Relaxed structures: amorphous Ge60Zn40 oxide

A learned potential made each cell by melting and quenching, and DFT then relaxed it at 0 K.

A cell of the glass, with its volume free (Ge23O61Zn15), relaxed in r2SCAN+rVV10:
99
Lattice="11.0165 0 0 0 11.0165 0 0 0 11.0165" pbc="T T T"
Ge 2.852 1.909 0.056
O 9.078 2.22 0.269
O 1.316 4.644 0.304
O 6.498 1.87 0.475
Ge 4.594 4.503 0.454
Ge 5.49 0.405 0.679
O 1.375 1.254 0.669
O 3.651 5.954 0.694
Zn 7.621 3.587 0.892
O 1.273 7.092 1.064
Zn 10.72 2.038 1.234
O 3.68 3.074 1.164
Ge 10.431 7.7 1.226
O 6.061 4.74 1.311
O 0.104 9.273 1.576
Ge 0.527 5.001 1.827
Zn 1.412 10.683 1.791
O 10.134 6.074 1.894
Zn 9.505 10.279 1.867
O 8.064 0.463 2.195
O 8.858 8.339 2.175
O 5.305 10.866 2.333
O 10.707 3.551 2.457
O 2.781 9.592 2.535
O 8.126 4.137 2.633
O 10.87 0.641 2.707
Zn 2.362 7.7 2.705
O 1.708 5.256 3.138
Zn 3.795 2.832 3.173
Zn 6.526 5.09 3.221
O 3.028 1.193 3.404
Ge 3.868 10.691 3.384
O 6.68 6.94 3.746
Ge 8.024 8.035 3.68
Ge 7.562 0.145 3.831
Ge 9.35 3.916 3.827
O 4.644 4.36 3.79
O 3.84 7.173 3.937
O 0.715 7.461 4.027
O 7.001 9.478 3.982
Ge 10.455 0.973 4.367
O 6.429 1.354 4.452
Zn 5.362 8.324 4.628
O 9.33 2.349 4.655
Ge 3.923 5.639 4.75
Ge 0.909 5.745 4.714
O 9.122 10.839 4.728
O 10.622 4.602 4.908
O 4.302 9.948 4.906
O 8.018 4.643 5.021
O 9.094 7.809 5.061
O 0.773 1.547 5.312
Ge 10.767 8.088 5.421
O 2.399 5.337 5.629
O 0.293 9.646 5.915
O 5.012 5.571 6.121
Ge 5.909 1.464 6.161
O 4.202 1.304 6.377
O 0.279 6.677 6.361
O 6.257 8.182 6.442
Zn 10.666 2.771 6.49
Zn 2.366 1.843 6.592
Ge 7.745 4.12 6.625
Zn 3.711 10.271 6.764
O 6.779 0.135 6.886
O 6.431 2.993 6.864
Ge 5.911 6.65 7.127
O 3.114 7.912 7.162
O 1.341 3.376 7.286
Zn 1.933 6.45 7.365
O 2.092 0.078 7.487
O 10.328 0.849 7.458
Ge 0.46 10.542 7.465
Zn 8.535 0.313 7.566
O 9.136 3.496 7.554
O 7.227 5.533 7.622
Zn 6.488 9.516 7.987
O 8.372 9.471 8.45
O 4.634 9.687 8.479
Ge 3.891 8.115 8.722
O 5.269 6.925 8.765
O 0.116 9.453 8.807
Ge 1.332 3.728 9.008
O 8.114 1.518 9.136
O 1.797 5.483 9.063
Zn 6.465 4.825 9.333
Ge 9.095 3.022 9.411
O 2.598 2.644 9.527
O 10.826 3.169 9.656
Ge 9.602 9.287 9.684
O 4.822 4.174 9.797
O 2.742 7.813 9.989
O 8.119 4.314 10.082
O 9.769 7.786 10.579
Ge 7.949 0.817 10.839
Ge 2.195 6.263 10.757
O 6.675 10.504 10.753
O 9.364 10.641 10.839
O 3.915 0.526 10.95

A cell of the glass, with its volume free (Ge23O62Zn16), relaxed in r2SCAN+rVV10:
101
Lattice="10.99 0 0 0 10.99 0 0 0 10.99" pbc="T T T"
O 8.733 0.262 0.089
O 9.009 3.074 0.105
O 3.445 3.985 0.104
O 0.897 8.64 0.058
O 5.945 8.93 0.228
Ge 4.691 10.152 0.372
Ge 9.388 7.842 0.583
O 10.449 6.373 0.702
O 1.148 0.477 0.939
Ge 1.189 6.96 0.91
O 3.295 9.338 0.937
O 7.867 7.09 1.075
O 5.428 6.211 1.252
Zn 6.876 4.809 1.423
Ge 1.614 9.697 1.371
Ge 6.245 7.723 1.452
O 5.089 0.378 1.554
Zn 3.805 5.268 1.567
O 9.831 9.135 1.719
Ge 8.943 10.65 1.721
Zn 9.498 2.832 1.927
O 5.28 3.568 1.922
O 1.798 5.426 1.923
O 0.413 3.048 2.235
O 1.484 8.015 2.298
O 7.489 10.048 2.49
O 9.89 0.899 2.594
Ge 0.755 1.034 2.617
O 8.166 4.042 2.732
O 7.238 1.583 2.779
Ge 6.166 0.171 2.944
Ge 0.855 4.536 3.132
O 5.806 8.242 3.087
O 1.463 10.386 3.067
O 10.463 5.567 3.449
Ge 4.604 3.428 3.518
O 3.271 2.292 3.727
O 4.01 5.118 3.654
Ge 7.492 2.907 3.896
O 7.949 6.654 3.866
Zn 1.62 8.779 4.217
O 0.817 1.612 4.327
O 5.423 0.019 4.47
Ge 9.559 6.575 4.534
Ge 6.747 7.78 4.514
O 10.298 8.187 4.595
O 5.944 3.257 4.676
O 1.503 4.236 4.733
O 3.029 7.701 4.739
Ge 3.904 6.301 4.984
Ge 2.135 2.62 5.185
O 8.52 2.552 5.257
O 5.604 6.776 5.44
O 7.543 8.872 5.571
Zn 10.331 1.837 5.68
O 0.96 9.881 5.732
Zn 4.644 1.122 5.85
Ge 10.333 9.318 5.989
O 3.689 2.927 6.139
O 9.419 6.052 6.194
O 9.522 0.007 6.278
O 3.555 5.552 6.502
O 1.239 1.966 6.672
Zn 6.613 10.02 6.762
Zn 7.47 2.34 6.943
O 6.234 0.925 7.005
O 10.213 3.443 7.105
Zn 1.466 0.028 7.235
O 3.465 0.253 7.187
Ge 9.168 4.781 7.342
O 7.433 4.236 7.44
Zn 5.221 7.062 7.452
O 10.154 8.513 7.504
O 5.042 8.947 7.525
Ge 3.995 4.118 7.563
Ge 9.278 0.003 8.122
Zn 0.779 3.118 8.184
Ge 3.711 9.83 8.208
O 7.878 9.996 8.337
O 2.401 4.296 8.387
O 5.089 5.359 8.417
O 6.982 6.953 8.391
Zn 8.458 8.073 8.398
O 2.132 9.231 8.42
O 8.628 1.639 8.606
O 4.732 2.889 8.618
O 10.935 10.984 8.662
Zn 5.447 1.13 8.751
Ge 6.865 5.279 8.893
O 9.044 5.44 8.976
Zn 0.335 9.045 9.213
O 4.423 10.701 9.689
O 9.489 8.411 9.976
O 0.6 3.794 10.063
Ge 2.162 4.609 10.121
Ge 8.133 1.756 10.348
O 6.407 1.709 10.39
O 6.774 4.512 10.45
Zn 9.957 4.714 10.499
O 2.072 6.335 10.48
Zn 5.171 3.278 10.573

A cell of the glass, with its volume free (Ge23O61Zn15), relaxed in r2SCAN+rVV10:
99
Lattice="10.8027 0 0 0 10.8027 0 0 0 10.8027" pbc="T T T"
Zn 0.145 6.312 0.097
O 9.296 7.606 0.197
O 4.804 2.336 0.28
O 7.571 2.618 0.276
O 2.017 3.339 0.299
O 7.005 5.715 0.323
Ge 2.637 10.182 0.386
Ge 0.329 3.075 0.516
O 10.196 4.55 0.48
O 6.398 0.256 0.595
O 4.041 5.47 0.602
Zn 8.287 4.41 0.749
O 1.419 9.19 1.177
Ge 4.956 0.922 1.375
Zn 2.668 4.705 1.606
O 1.307 6.362 1.628
O 3.324 0.397 1.673
O 7.232 8.872 1.696
Ge 8.645 7.877 1.81
O 8.653 0.929 2.098
O 0.177 2.33 2.124
Ge 7.262 10.601 2.173
Ge 1.834 7.876 2.313
O 3.618 7.876 2.283
O 8.604 6.226 2.378
O 8.544 3.646 2.644
O 9.791 8.623 2.934
O 5.769 0.619 2.958
Ge 9.505 2.132 3.048
O 2.928 3.985 3.33
Ge 8.992 5.063 3.601
O 6.068 7.228 3.722
Ge 4.392 7.645 3.82
O 1.458 8.103 4.037
O 7.654 10.179 3.983
O 10.692 5.042 4.135
O 10.409 0.268 4.191
O 5.711 4.677 4.255
Ge 9.31 9.671 4.255
Ge 3.989 4.55 4.532
O 9.561 2.607 4.753
O 3.558 6.373 4.834
O 4.273 9.089 4.816
Zn 5.678 10.502 4.789
O 8.142 5.387 5.062
Ge 6.539 6.117 5.061
O 1.208 2.355 5.329
Zn 1.041 6.635 5.276
Ge 0.122 3.775 5.418
Zn 2.427 9.273 5.431
Ge 0.288 0.854 5.742
O 7.414 7.785 5.792
O 9.793 9.118 5.848
O 4.595 0.964 5.883
O 3.833 3.737 6.101
O 1.437 4.864 6.138
O 1.762 0.034 6.227
Zn 2.973 1.846 6.241
O 5.75 6.056 6.643
O 10.152 6.58 6.631
O 6.792 10.606 6.634
O 6.711 2.754 6.733
Ge 8.911 7.823 6.683
O 1.979 7.767 6.777
O 9.878 3.929 6.857
Zn 3.918 6.854 6.89
Ge 5.868 1.234 7.068
O 10.164 1.132 7.205
Zn 8.605 2.488 7.185
Zn 6.405 8.816 7.227
Zn 5.438 4.243 7.258
Ge 2.256 4.324 7.698
O 4.562 8.642 7.731
O 2.454 2.582 8.05
Ge 10.187 5.329 8.045
O 3.511 5.425 8.16
O 8.219 8.25 8.283
Ge 1.265 8.052 8.373
O 0.331 9.515 8.581
Zn 0.604 0.693 8.707
O 5.133 1.463 8.692
O 0.824 4.565 8.751
O 8.657 5.239 8.824
O 7.736 1.675 8.872
O 0.059 6.93 9.036
O 5.757 4.088 9.277
Ge 4.244 8.269 9.422
O 5.521 7.063 9.604
O 2.533 7.866 9.578
Zn 9.547 9.07 9.612
Zn 7.86 6.757 9.659
Ge 6.211 2.412 9.811
Zn 3.112 2.216 9.877
O 2.076 0.51 9.98
O 10.337 1.985 10.115
Ge 8.673 1.325 10.372
Ge 5.404 5.47 10.45
O 4.215 9.551 10.614
O 8.91 10.472 10.65

A cell of the glass, with its volume free (Ge23O61Zn15), relaxed in r2SCAN+rVV10:
99
Lattice="10.8458 0 0 0 10.8458 0 0 0 10.8458" pbc="T T T"
O 8.764 2.957 0.046
Zn 3.776 10.623 0.024
Ge 9.594 0.642 0.159
Zn 1.08 2.966 0.427
O 2.311 6.793 0.581
O 4.038 8.745 0.578
O 7.977 0.32 0.692
Ge 7.836 4.307 0.685
Zn 7.002 9.379 0.712
Ge 10.302 8.573 0.823
O 0.399 4.696 0.957
Zn 6.401 1.25 1.281
O 10.703 1.459 1.304
O 6.399 3.506 1.275
O 8.638 8.307 1.47
O 8.663 5.271 1.858
O 3.072 10.687 1.884
O 2.18 2.68 2.016
Zn 2.635 8.72 1.972
O 0.6 8.842 2.088
Zn 1.517 0.759 2.246
O 6.064 9.862 2.405
Ge 8.414 6.896 2.575
O 6.687 7.127 2.796
Ge 5.688 3.448 2.941
Zn 10.659 4.974 2.91
O 5.563 1.724 2.972
O 4.251 4.408 2.998
Zn 4.459 0.109 3.219
Ge 2.633 3.77 3.302
Zn 10.079 1.738 3.427
O 9.86 6.709 3.517
O 8.852 0.387 3.716
O 1.611 5.127 3.682
Ge 6.378 8.665 3.657
O 2.501 8.128 3.766
O 6.98 4.166 3.869
Zn 0.58 7.87 3.938
O 0.886 0.853 4.082
O 9.996 3.507 4.138
O 7.9 8.804 4.535
O 4.995 8.913 4.679
O 2.668 2.955 4.887
O 3.631 0.443 4.957
Ge 9.008 10.102 4.975
Ge 2.123 1.293 5.235
Ge 3.522 7.997 5.186
O 10.495 9.155 5.233
O 6.98 6.569 5.37
Ge 6.83 4.824 5.481
Zn 2.081 5.438 5.675
O 3.788 6.39 5.685
O 0.802 6.919 5.84
O 6.664 1.144 5.857
Ge 9.784 3.637 5.887
O 5.393 4.005 6.034
Zn 4.949 0.469 6.346
O 8.363 4.564 6.313
O 2.717 9.097 6.326
O 0.491 4.179 6.53
O 9.476 2.105 6.728
Ge 10.763 8.097 6.714
O 8.974 10.571 6.725
O 1.502 1.113 6.877
Ge 7.533 7.305 6.882
O 6.787 8.857 7.001
Ge 7.852 1.165 7.092
O 9.222 7.443 7.31
Ge 4.367 3.729 7.405
O 2.756 4.352 7.363
Zn 10.755 0.196 7.625
O 4.325 1.976 7.704
O 6.47 6.272 7.857
O 0.685 9.174 7.91
O 4.573 10.066 7.903
Ge 2.742 9.289 8.071
O 7.552 2.641 8.315
Ge 1.082 4.15 8.269
O 7.04 0.294 8.524
Zn 2.606 1.432 8.514
Ge 6.188 9.584 8.476
O 10.149 4.185 8.811
O 3.24 7.752 8.786
O 5.234 4.047 8.932
Ge 9.101 2.881 9.12
O 1.393 5.666 9.116
Zn 5.835 1.89 9.178
O 9.873 1.254 9.302
O 2.453 10.539 9.333
O 1.597 2.828 9.394
Ge 6.033 5.573 9.36
O 6.424 8.667 9.905
O 7.563 5.287 10.132
Ge 3.673 7.384 10.435
O 4.924 6.182 10.536
O 10.253 9.919 10.581
O 5.154 1.048 10.696
Ge 0.882 5.999 10.744
O 10.437 7.161 10.667

A cell of the glass, with its volume free (Ge23O62Zn16), relaxed in r2SCAN+rVV10:
101
Lattice="10.9135 0 0 0 10.9135 0 0 0 10.9135" pbc="T T T"
Ge 2.141 0.226 0.028
Ge 7.543 2.524 0.108
O 2.842 1.873 0.336
O 3.344 4.662 0.257
Zn 2.341 6.489 0.479
Zn 7.384 5.723 0.632
O 10.408 8.738 0.623
O 3.942 10.636 0.55
Zn 4.799 1.519 0.718
Ge 4.553 8.965 0.683
O 9.319 6.104 0.798
Zn 7.387 10.212 0.883
O 6.721 1.243 0.999
O 0.719 3.73 1.097
O 3.23 7.997 1.333
O 1.435 10.479 1.507
Zn 10.416 10.656 1.527
Ge 9.945 3.084 1.688
O 6.005 9.027 1.668
O 8.169 3.586 1.775
Zn 10.349 7.312 1.946
O 1.139 6.344 2.05
O 9.816 1.492 2.438
O 7.179 5.92 2.537
O 4.175 1.923 2.557
O 8.651 10.181 2.554
Zn 2.288 9.133 2.653
O 2.676 4.001 2.909
Ge 1.098 4.779 2.867
O 10.343 4.179 3.072
O 5.632 4.055 3.186
Ge 7.364 4.083 3.331
Ge 8.372 0.825 3.526
O 4.014 9.962 3.51
Zn 5.974 9.435 3.572
O 9.416 7.536 3.657
Ge 3.746 0.746 3.791
Ge 4.135 3.399 3.79
Ge 7.873 6.757 3.895
O 6.768 0.171 4.145
O 2.015 1.024 4.123
O 7.77 2.493 4.127
O 0.865 9.341 4.104
Zn 9.791 9.36 4.053
O 1.001 5.323 4.615
O 8.145 5.141 4.661
O 6.737 7.861 4.684
O 9.556 0.239 4.789
O 4.466 1.916 4.962
O 3.046 7.227 5.105
Ge 1.403 10.671 5.145
O 3.903 4.527 5.212
Zn 10.043 4.502 5.387
Ge 2.537 5.559 5.394
Zn 6.392 1.6 5.459
O 10.621 2.74 5.625
O 2.857 10.102 5.992
Ge 9.927 1.334 6.291
Ge 3.031 8.404 6.409
Zn 6.106 7.53 6.454
O 0.429 0.175 6.565
O 8.125 1.225 6.594
O 10.001 6.045 6.755
O 8.255 4.044 7.086
O 2.003 5.336 7.087
O 6.114 2.723 7.164
O 4.577 8.344 7.209
O 3.287 2.612 7.392
O 1.606 8.226 7.422
Ge 8.603 5.631 7.74
Ge 7.849 2.495 7.81
O 7.199 6.728 7.799
O 5.077 0.355 7.943
Zn 0.606 6.662 7.876
Ge 4.797 2.02 8.117
Ge 2.827 4.134 8.099
Zn 0.977 9.941 8.143
O 9.806 1.973 8.187
O 4.239 5.071 8.603
Zn 4.184 9.861 8.716
O 10.142 10.256 8.851
O 9.839 7.626 9.096
O 1.584 3.665 9.247
O 9.102 5.094 9.343
O 7.433 1.827 9.37
O 2.372 10.308 9.386
Zn 6.472 7.565 9.495
Ge 9.98 1.063 9.712
O 4.746 2.729 9.778
O 0.978 6.219 9.942
O 4.887 8.597 9.93
Ge 9.431 9.129 10.086
Ge 4.956 4.599 10.186
Ge 10.155 6.237 10.194
O 7.71 8.824 10.305
O 0.639 1.214 10.454
O 5.682 6.189 10.646
O 6.6 4.009 10.834
O 9.093 0.019 10.895
O 9.372 2.616 10.87
Ge 2.06 3.374 10.897

A cell of the glass, with its volume free (Ge23O61Zn15), relaxed in r2SCAN+rVV10:
99
Lattice="10.6124 0 0 0 10.6124 0 0 0 10.6124" pbc="T T T"
O 9.208 0.477 0.064
Zn 7.642 3.659 0.129
O 4.731 7.124 0.084
Zn 8.363 9.195 0.133
Zn 0.665 0.276 0.279
O 4.49 1.093 0.313
O 5.69 4.099 0.354
O 6.654 10.091 0.496
Ge 5.724 5.884 0.654
Ge 9.503 6.308 0.812
O 8.953 4.743 1.28
O 0.593 6.982 1.288
O 8.625 7.718 1.336
O 1.077 4.406 1.604
Ge 2.741 8.966 1.614
Ge 8.913 1.162 1.702
O 0.012 1.843 1.687
O 7.711 2.407 1.692
Zn 5.458 0.284 1.913
O 1.341 9.991 1.925
Ge 1.878 5.913 2.245
O 6.012 6.147 2.342
O 4.254 9.46 2.3
O 2.875 7.396 2.417
Ge 0.437 3.222 2.678
O 3.397 4.981 2.667
O 8.873 10.473 2.798
Zn 8.088 4.026 2.923
Zn 4.976 7.711 3.042
O 4.379 2.393 3.253
Zn 8.333 7.598 3.316
Zn 0.003 9.899 3.423
O 6.743 8.666 3.528
O 6.226 0.672 3.754
O 9.778 3.387 3.828
Ge 3.394 3.725 3.822
O 1.071 5.841 3.83
O 1.814 2.755 3.883
O 8.208 5.79 4.027
O 10.049 8.181 4.101
O 6.68 3.584 4.225
Zn 6.3 5.489 4.306
Ge 5.664 2.199 4.46
O 0.095 0.759 4.818
Ge 6.599 9.84 4.789
Ge 0.643 7.189 4.879
O 2.94 0.31 5.045
O 5.081 6.754 4.967
Zn 9.482 4.87 5.134
O 1.907 8.398 5.077
Ge 1.631 1.434 5.2
O 3.865 4.145 5.437
O 4.924 9.409 5.526
O 7.826 0.06 5.827
Zn 9.187 1.514 5.796
Ge 3.018 9.4 6.02
O 5.197 1.979 6.125
O 10.595 6.118 6.114
O 8.71 3.375 6.227
O 7.054 8.399 6.262
Ge 5.293 7.732 6.39
O 1.801 2.389 6.663
Ge 4.484 3.435 7.04
O 9.779 9.3 6.976
O 3.677 8.117 7.142
Ge 8.037 9.479 7.324
O 1.923 10.112 7.395
O 6.067 4.203 7.469
Ge 7.778 3.975 7.563
O 8.31 5.716 7.621
O 10.002 1.414 7.701
O 3.532 4.775 7.893
Zn 10.461 5.803 7.974
O 5.692 6.973 7.994
Ge 0.539 9.153 8.028
Ge 0.827 2.274 8.153
O 1.19 7.506 8.198
O 7.385 0.108 8.42
O 4.101 2.305 8.448
O 0.879 4.008 8.656
Ge 7.298 6.751 8.654
Zn 3.197 0.531 8.804
O 8.053 8.323 8.83
O 4.727 9.981 8.826
O 8.54 3.424 9.048
Zn 8.61 1.478 9.093
Zn 4.155 8.066 9.167
Ge 2.525 4.562 9.295
O 1.533 1.299 9.449
O 6.385 2.03 9.646
Ge 5.97 0.275 9.701
O 10.096 6.475 9.763
O 0.145 9.18 9.778
Ge 1.118 7.452 10.077
Ge 4.713 2.727 10.193
O 2.229 6.03 10.168
O 7.254 5.99 10.227
O 2.536 8.651 10.459
O 3.16 3.542 10.556
